Relaxed structures from a DFT study of a free-standing (111) film of 5 cation layers cut from rhombohedral (R3) HfO2; indexed on a 5.1 × 5.1 × 5.1 Å cell, with 2 H2O taken up on each face per 44 Å² cell, faces named by its polarization as cut

They can include metastable forms, forms that only their symmetry keeps from distorting, and reference structures, such as a clean host or a free molecule. Many lattices were held, and may come from another functional. Learned potentials proposed many of the starting structures, and made any amorphous part.

A film (8 H, 20 Hf and 44 O atoms), relaxed in r2SCAN+rVV10:
72
Lattice="7.1319 0 0 3.5659 6.1764 0 0 0 31.1" pbc="T T F"
H 6.433 1.222 7.022
H 5.099 6.007 7.122
O 2.047 0.571 7.461
O 5.609 1.427 7.477
H 5.553 2.432 7.724
H 7.078 5.93 7.757
O 7.729 5.464 8.338
O 5.344 3.545 8.647
O 8.833 3.024 8.883
O 3.574 5.777 8.893
Hf 1.626 0.958 9.397
Hf 5.368 0.611 9.525
Hf 3.488 3.822 9.472
Hf 7.086 3.941 9.635
O 3.615 1.638 9.751
O 6.969 1.834 10.133
O 5.804 5.429 10.439
O 8.883 5.006 10.507
O 3.866 3.73 11.449
O 5.24 1.061 11.809
O 7.095 3.804 11.757
O 1.744 1.216 11.863
Hf 5.346 5.065 12.415
Hf 7.023 1.893 12.462
Hf 8.799 5.09 12.533
Hf 3.512 1.99 12.558
O 3.514 5.897 12.956
O 7.097 5.963 13.206
O 5.325 3.134 13.387
O 1.942 3.278 13.355
O 7.235 1.824 14.569
O 3.485 1.867 14.602
O 5.261 5.31 14.774
O 8.954 5.262 14.886
Hf 1.786 3.065 15.449
Hf 5.342 3.062 15.412
Hf 7.117 6.133 15.477
Hf 10.686 6.16 15.486
O 7.072 3.994 15.932
O 3.633 3.907 16.21
O 1.868 1.113 16.349
O 5.243 1.21 16.255
O 10.579 6.125 17.516
O 8.796 3.299 17.633
O 7.254 5.972 17.678
O 5.512 3.132 17.874
Hf 3.606 4.078 18.347
Hf 1.836 1.006 18.373
Hf 5.342 1.048 18.45
Hf 7.156 4.11 18.496
O 3.496 2.055 18.789
O 7.309 1.887 19.239
O 5.176 5.302 19.156
O 9.135 5.128 19.323
O 5.204 1.199 20.547
O 7.016 4.153 20.554
O 3.828 3.887 20.847
O 2.111 0.969 20.882
Hf 7.279 1.983 21.283
Hf 9.083 5.06 21.314
Hf 5.365 5.174 21.4
Hf 3.667 2.035 21.818
O 7.102 0.027 21.921
O 8.812 3.167 22.067
O 7.632 6.063 22.434
O 5.732 2.674 22.494
H 5.726 3.192 23.317
H 7.216 5.845 23.287
O 5.493 5.072 23.435
O 3.472 2.16 23.789
H 4.798 5.394 24.011
H 2.646 2.556 24.078

A film (8 H, 20 Hf and 44 O atoms), relaxed in r2SCAN+rVV10:
72
Lattice="7.1319 0 0 3.5659 6.1764 0 0 0 31.6" pbc="T T F"
H 3.567 3.609 6.984
H 10.169 5.817 7.037
O 5.925 0.375 7.091
H 8.616 6.122 7.129
O 3.956 4.373 7.42
H 6.037 3.516 7.585
O 6.65 3.097 8.205
O 7.482 6.059 8.69
O 0.78 0.359 8.867
Hf 6.028 1.193 9.18
O 2.106 3.135 9.166
Hf 2.538 1.136 9.491
O 4.399 2.324 9.542
Hf 3.888 4.343 9.474
Hf 7.642 4.258 9.72
O 9.463 5.52 10.221
O 5.693 4.894 10.305
O 7.066 2.267 10.603
O 2.682 1.061 11.449
O 3.738 3.945 11.792
O 7.66 4.449 11.823
Hf 5.703 5.243 12.34
O 5.39 1.032 12.385
Hf 7.183 2.181 12.607
Hf 9.428 5.217 12.554
O 0.534 0.183 12.76
Hf 3.789 2.128 12.855
O 1.836 2.892 13.39
O 5.698 3.421 13.367
O 3.258 0.125 13.738
O 9.52 5.148 14.559
O 7.079 1.852 14.931
O 3.814 2.386 14.916
Hf 1.869 3.161 15.458
O 5.119 5.095 15.509
Hf 3.358 0.058 15.737
Hf 5.598 3.097 15.685
O 7.39 4.241 15.943
Hf 7.081 0.018 15.955
O 5.128 0.833 16.479
O 1.917 1.329 16.492
O 2.965 4.224 16.878
O 5.616 3.07 17.689
O 7.108 0.383 17.982
O 6.865 5.937 18.052
Hf 5.165 1.036 18.567
O 8.418 2.977 18.656
Hf 1.762 0.967 18.793
Hf 3.116 4.068 18.872
O 3.538 2.086 19.126
Hf 6.821 4.105 19.053
O 4.856 4.953 19.525
O 8.886 5.406 19.625
O 6.234 2.182 19.962
O 1.593 0.955 20.824
O 6.836 4.646 21.021
O 3.182 3.822 21.263
Hf 4.881 5.11 21.648
O 4.589 0.961 21.824
Hf 6.528 1.919 21.879
Hf 8.638 5.007 21.983
Hf 2.851 1.915 22.231
O 10.392 6.158 22.358
O 8.177 2.94 22.481
O 5.422 3.42 22.841
O 2.264 0.08 23.153
H 4.721 3.187 23.53
H 6.523 5.829 23.701
O 8.24 5.19 23.944
O 3.377 2.604 24.06
H 8.575 5.958 24.415
H 2.761 3.089 24.616

A film (8 H, 20 Hf and 44 O atoms), relaxed in r2SCAN+rVV10:
72
Lattice="7.1319 0 0 3.5659 6.1764 0 0 0 31.8" pbc="T T F"
H 4.408 5.286 6.994
O 3.546 4.979 7.306
H 10.115 5.825 7.347
H 4.833 0.996 7.374
O 5.71 1.004 7.769
H 6.057 3.459 7.917
O 5.991 4.231 8.494
O 9.038 3.533 9.091
O 0.69 0.485 9.221
Hf 3.952 4.596 9.492
O 3.711 0.262 9.563
Hf 5.685 1.184 9.829
Hf 2.215 1.666 9.833
O 4.212 2.633 9.809
Hf 7.463 4.5 10.06
O 7.087 2.48 10.613
O 9.489 5.458 10.605
O 5.425 4.906 10.938
O 2.242 1.823 11.785
O 5.251 1.301 12.117
O 7.639 4.416 12.161
Hf 7.363 2.329 12.675
O 3.538 4.159 12.763
Hf 5.436 5.121 12.933
Hf 9.193 5.582 12.876
O 0.395 0.379 13.049
Hf 3.698 2.227 13.213
O 3.39 0.151 13.711
O 5.777 3.218 13.72
O 1.691 2.73 14.093
O 9.201 5.716 14.879
O 3.917 2.126 15.281
O 5.09 5.208 15.253
Hf 3.638 0.036 15.776
O 6.936 1.886 15.887
Hf 5.457 3.317 16.021
Hf 1.705 2.861 16.101
O 7.355 4.278 16.195
Hf 10.634 6.12 16.306
O 2.058 0.944 16.841
O 3.251 4.04 16.851
O 5.088 0.447 17.195
O 5.486 3.478 18.024
O 8.48 2.933 18.357
O 3.734 6.031 18.399
Hf 3.522 3.944 18.942
O 6.778 5.783 19.009
Hf 1.734 1.038 19.077
Hf 5.122 0.556 19.204
O 3.641 1.999 19.298
Hf 6.929 3.847 19.466
O 6.63 1.778 19.95
O 9.021 4.815 19.969
O 4.946 4.347 20.393
O 1.748 1.238 21.077
O 4.782 0.656 21.419
O 7.184 3.711 21.561
Hf 6.83 1.661 22.027
O 3.013 3.514 22.219
Hf 8.678 4.955 22.256
Hf 3.174 1.528 22.433
Hf 5.002 4.467 22.426
O 3.456 5.906 22.399
O 5.243 2.523 23.025
O 6.568 5.741 23.051
O 1.259 1.852 23.557
H 8.418 2.702 24.039
O 8.791 4.582 24.282
O 4.351 4.786 24.629
H 3.358 4.714 24.658
H 8.079 4.963 24.806
H 4.531 5.73 24.752

A film (8 H, 20 Hf and 44 O atoms), relaxed in r2SCAN+rVV10:
72
Lattice="7.1319 0 0 3.5659 6.1764 0 0 0 32.4" pbc="T T F"
H 5.504 0.775 6.982
H 5.122 6.051 7.55
O 5.834 1.09 7.823
O 2.265 0.326 8.019
H 5.667 2.532 8.35
H 7.115 5.49 8.254
O 7.86 5.037 8.739
O 5.578 3.255 9.052
O 3.778 5.406 9.411
O 1.911 2.768 9.567
Hf 5.568 0.289 9.669
Hf 1.798 0.68 9.948
Hf 3.737 3.47 10.028
O 3.86 1.301 10.13
Hf 7.318 3.651 10.241
O 7.053 1.527 10.612
O 5.914 5.088 10.882
O 8.905 4.919 11.086
O 4.075 3.363 11.955
O 1.991 1.06 12.298
O 7.185 3.532 12.365
O 5.375 0.969 12.788
Hf 5.475 4.821 12.856
Hf 7.294 1.602 13.056
Hf 8.861 5.04 13.11
Hf 3.644 1.843 13.333
O 3.701 5.641 13.281
O 7.052 5.76 13.849
O 2.087 3.192 13.924
O 5.19 3.251 14.213
O 7.481 1.559 15.05
O 3.479 1.704 15.41
O 9.09 5.336 15.432
Hf 1.817 2.999 15.961
O 5.319 5.373 15.956
Hf 5.244 3.241 16.215
Hf 7.275 5.978 16.185
Hf 7.136 0.044 16.439
O 7.2 3.846 16.442
O 5.474 1.339 16.989
O 3.429 3.883 16.968
O 1.473 1.483 17.349
O 7.33 5.967 18.187
O 10.433 6.028 18.476
O 5.468 3.461 18.55
Hf 5.31 1.201 19.066
O 8.818 3.579 19.117
Hf 1.658 1.441 19.343
Hf 3.658 4.18 19.288
Hf 7.044 4.399 19.544
O 3.578 2.074 19.611
O 5.335 5.688 20.035
O 6.962 1.984 20.101
O 8.445 5.856 20.445
O 3.616 4.3 21.313
O 6.607 4.133 21.519
O 1.9 1.518 21.788
Hf 5.202 5.569 22.158
O 5.094 1.743 22.27
Hf 8.781 5.751 22.372
Hf 7.155 2.364 22.454
Hf 3.385 2.755 22.731
O 7.042 0.275 22.832
O 8.742 3.815 22.991
O 6.941 5.966 23.348
O 4.661 4.183 23.66
H 3.286 0.513 24.05
H 5.404 3.731 24.147
O 6.69 2.717 24.383
O 3.12 1.954 24.577
H 7.399 3.167 24.853
H 3.452 2.269 25.418

A film (8 H, 20 Hf and 44 O atoms), relaxed in r2SCAN+rVV10:
72
Lattice="7.1319 0 0 3.5659 6.1764 0 0 0 31.9" pbc="T T F"
H 2.726 3.176 7.024
H 1.399 0.295 7.232
O 3.344 3.656 7.584
O 1.067 1.065 7.703
H 6.498 0.431 7.951
H 4.694 3.07 8.116
O 5.8 0.003 8.495
O 5.391 2.839 8.807
O 8.146 3.317 9.163
O 3.228 0.104 9.286
Hf 2.819 4.344 9.414
Hf 1.473 1.251 9.664
Hf 6.498 4.342 9.766
O 4.559 5.297 9.819
Hf 4.851 1.148 9.997
O 3.151 2.437 10.385
O 6.804 1.61 10.628
O 8.688 5.301 10.82
O 6.198 4.075 11.681
O 1.726 0.85 12.016
O 4.823 1.302 12.121
O 3.503 4.176 12.509
Hf 6.786 2.156 12.596
Hf 3.083 2.194 12.758
Hf 8.863 5.294 12.852
O 8.385 3.282 12.987
Hf 5.13 5.221 13.077
O 6.836 0.323 13.593
O 7.073 5.87 13.659
O 5.581 3.19 13.955
O 2.941 2.043 14.758
O 9.024 4.926 15.147
O 5.091 5.42 15.164
Hf 3.48 0.066 15.68
O 7.354 2.024 15.705
Hf 6.891 0.026 15.915
Hf 5.551 3.163 15.966
O 5.085 1.164 16.103
Hf 1.849 3.09 16.172
O 7.053 4.41 16.706
O 3.775 3.89 16.754
O 2.339 1.103 17.06
O 10.307 6.132 17.916
O 5.684 2.821 18.248
O 8.938 3.329 18.264
Hf 3.721 4.184 18.834
O 7.624 6.097 18.842
Hf 7.14 4.094 18.947
Hf 2.267 1.084 19.075
O 5.348 5.255 19.223
Hf 5.66 1.013 19.337
O 7.604 1.798 19.829
O 3.756 2.324 19.835
O 9.758 5.219 20.265
O 7.02 4.025 20.953
O 2.342 0.769 21.305
O 5.653 1.327 21.415
Hf 7.604 2.024 21.914
O 4.342 3.968 22.006
Hf 3.826 1.973 22.12
Hf 5.987 5.083 22.27
Hf 9.626 5.187 22.302
O 2.052 3.146 22.375
O 0.483 0.221 22.917
O 7.76 5.958 22.9
O 6.603 3.281 23.39
H 5.859 2.874 23.878
O 4.137 2.259 24.149
H 3.259 3.649 24.519
O 2.833 4.553 24.496
H 4.142 1.443 24.658
H 3.471 5.167 24.876
